Relaxed surfaces of Te3BiSn (R3m)

Miller indices refer to the conventional cell with roughly a = 4.3 Å, c = 30.1 Å. A slab's termination, or an adsorbate's site, needn't be the most stable one. Unless it was free, the lattice is the bulk crystal's, which may come from another functional.

A (0001) slab (1 Bi, 1 Sn and 3 Te atoms), relaxed in r2SCAN+rVV10 with the first atom held:
5
Lattice="4.2907 0 0 -2.1453 3.7158 0 0 0 21.9639" pbc="T T F"
Te 0 2.477 10.864
Te 0 0 7.247
Sn 2.145 1.239 8.871
Bi 0 0 12.95
Te 2.145 1.239 14.721

A (0001) slab with CO added as an adsorbate (3 Bi, 1 C, 1 O, 3 Sn and 9 Te atoms), relaxed in r2SCAN+rVV10 with the first 9 atoms held:
17
Lattice="0 7.4317 0 -6.436 3.7158 0 0 0 21.9639" pbc="T T F"
Te -2.145 1.239 5.993
Te -4.291 4.954 5.993
Te 0 4.954 5.993
Bi 0 0 7.764
Bi -2.145 3.716 7.764
Bi -4.291 7.432 7.764
Te -4.291 2.477 9.85
Te 0 2.477 9.85
Te -2.145 6.193 9.85
Sn -4.293 4.962 11.841
Sn -6.431 8.666 11.845
Sn -2.15 8.669 11.852
Te -6.429 3.712 13.463
Te -2.149 3.724 13.463
Te -4.294 7.428 13.475
C -1.631 1.514 16.469
O -0.767 2.027 16.98

A (0001) slab with CO2H added as an adsorbate (3 Bi, 1 C, 1 H, 2 O, 3 Sn and 9 Te atoms), relaxed in r2SCAN+rVV10 with the first 9 atoms held:
19
Lattice="0 7.4317 0 -6.436 3.7158 0 0 0 21.9639" pbc="T T F"
Te -2.145 1.239 5.993
Te -4.291 4.954 5.993
Te 0 4.954 5.993
Bi 0 0 7.764
Bi -2.145 3.716 7.764
Bi -4.291 7.432 7.764
Te -4.291 2.477 9.85
Te 0 2.477 9.85
Te -2.145 6.193 9.85
Sn -2.097 8.561 11.838
Sn -6.234 8.754 11.799
Sn -4.383 5.045 11.873
Te -2.138 3.708 13.472
Te -6.426 3.778 13.561
Te -4.213 7.458 13.551
H -1.342 1.751 15.405
C -2.853 2.918 15.469
O -2.051 2.021 16.019
O -3.833 3.353 15.972

A (0001) slab with CO2H added as an adsorbate (3 Bi, 1 C, 1 H, 2 O, 3 Sn and 9 Te atoms), relaxed in r2SCAN+rVV10 with the first 9 atoms held:
19
Lattice="0 7.4317 0 -6.436 3.7158 0 0 0 21.9639" pbc="T T F"
Te 0 0 5.997
Te -2.145 3.716 5.997
Te -4.291 7.432 5.997
Sn -2.145 1.239 7.621
Sn -4.291 4.954 7.621
Sn 0 4.954 7.621
Te -4.291 2.477 9.614
Te 0 2.477 9.614
Te -2.145 6.193 9.614
Bi -4.154 7.389 11.435
Bi -2.253 3.66 11.729
Bi -6.421 3.83 11.694
Te -4.308 4.972 13.494
Te -6.425 8.671 13.498
Te -2.168 8.658 13.469
H -5.7 10.706 15.342
C -0.784 5.833 15.41
O -1.787 5.434 15.9
O 0.001 6.759 15.94
